Relaxed surfaces of GaCrO3 (C2/m)

Miller indices refer to the conventional cell with roughly a = 12.2 Å, b = 3.0 Å, c = 5.8 Å, beta = 104.0°. A slab's termination, or an adsorbate's site, needn't be the most stable one. Unless it was free, the lattice is the bulk crystal's, which may come from another functional.

A (100) slab (4 Cr, 4 Ga and 12 O atoms), relaxed in RPBE:
20
Lattice="3.0984 0 0 0 5.9037 0 0 0 24.6288" pbc="T T F"
O 0 3.155 7.212
O 0 5.715 7.23
Cr 1.549 4.433 7.435
Ga 0 1.488 8.121
O 1.549 1.498 9.203
O 1.549 4.411 9.362
Ga 0 4.486 10.404
Cr 1.549 1.471 11.194
O 0 0.219 11.29
O 0 2.847 11.381
O 1.549 1.604 13.248
O 1.549 4.232 13.339
Cr 0 2.98 13.434
Ga 1.549 5.869 14.225
O 0 0.04 15.267
O 0 2.953 15.426
Ga 1.549 2.963 16.508
Cr 0 0.018 17.194
O 1.549 1.297 17.416
O 1.549 4.639 17.398

A (100) slab with OH added as an adsorbate (8 Cr, 8 Ga, 1 H and 25 O atoms, net moment 0.9 μB), relaxed in RPBE with the first 26 atoms held:
42
Lattice="-6.1968 0 0 -3.0984 -5.9037 0 0 0 24.6288" pbc="T T F"
O -6.197 -2.749 5.963
O -3.098 -2.749 5.963
O -6.197 -0.188 5.98
O -3.098 -0.188 5.98
Cr -4.648 -1.47 6.185
Cr -1.549 -1.47 6.185
Ga -6.197 -4.416 6.871
Ga -3.098 -4.416 6.871
O -7.746 -4.406 7.953
O -4.648 -4.406 7.953
O -4.648 -1.492 8.112
O -1.549 -1.492 8.112
Ga -6.197 -1.418 9.154
Ga -3.098 -1.418 9.154
Cr -7.746 -4.433 9.944
Cr -4.648 -4.433 9.944
O -6.197 -5.685 10.04
O -3.098 -5.685 10.04
O -6.197 -3.056 10.131
O -3.098 -3.056 10.131
O -7.746 -4.3 11.998
O -4.648 -4.3 11.998
O -4.648 -1.672 12.089
O -1.549 -1.672 12.089
Cr -6.197 -2.924 12.184
Cr -3.098 -2.924 12.184
Ga -4.611 -0.037 13.003
Ga -1.587 -0.034 13.001
O -3.1 -5.867 14.002
O -6.196 -5.87 14.076
O -3.11 -2.969 14.174
O -6.186 -2.944 14.173
Ga -1.549 -2.94 15.201
Ga -4.648 -2.947 15.264
Cr -9.285 -5.892 15.897
O -7.743 -4.64 16.067
O -4.686 -1.278 16.149
O -1.547 -1.234 16.056
Cr -6.195 -5.894 16.211
O -4.607 -4.596 16.196
O -6.226 -5.903 18.016
H -5.547 -5.292 18.363

A (100) slab (8 Cr, 8 Ga and 24 O atoms), relaxed in RPBE with the first 26 atoms held:
40
Lattice="-6.1968 0 0 -3.0984 -5.9037 0 0 0 24.6288" pbc="T T F"
O -6.197 -2.749 5.963
O -3.098 -2.749 5.963
O -6.197 -0.188 5.98
O -3.098 -0.188 5.98
Cr -4.648 -1.47 6.185
Cr -1.549 -1.47 6.185
Ga -6.197 -4.416 6.871
Ga -3.098 -4.416 6.871
O -7.746 -4.406 7.953
O -4.648 -4.406 7.953
O -4.648 -1.492 8.112
O -1.549 -1.492 8.112
Ga -6.197 -1.418 9.154
Ga -3.098 -1.418 9.154
Cr -7.746 -4.433 9.944
Cr -4.648 -4.433 9.944
O -6.197 -5.685 10.04
O -3.098 -5.685 10.04
O -6.197 -3.056 10.131
O -3.098 -3.056 10.131
O -7.746 -4.3 11.998
O -4.648 -4.3 11.998
O -4.648 -1.672 12.089
O -1.549 -1.672 12.089
Cr -6.197 -2.924 12.184
Cr -3.098 -2.924 12.184
Ga -4.648 -0.035 12.976
Ga -1.55 -0.035 12.976
O -6.197 -5.861 14.017
O -3.099 -5.862 14.018
O -6.196 -2.947 14.178
O -3.099 -2.948 14.178
Ga -4.648 -2.933 15.261
Ga -1.549 -2.933 15.259
Cr -6.196 -5.877 15.946
Cr -3.098 -5.878 15.947
O -7.746 -4.6 16.17
O -4.648 -4.6 16.17
O -4.648 -1.256 16.151
O -1.549 -1.257 16.152
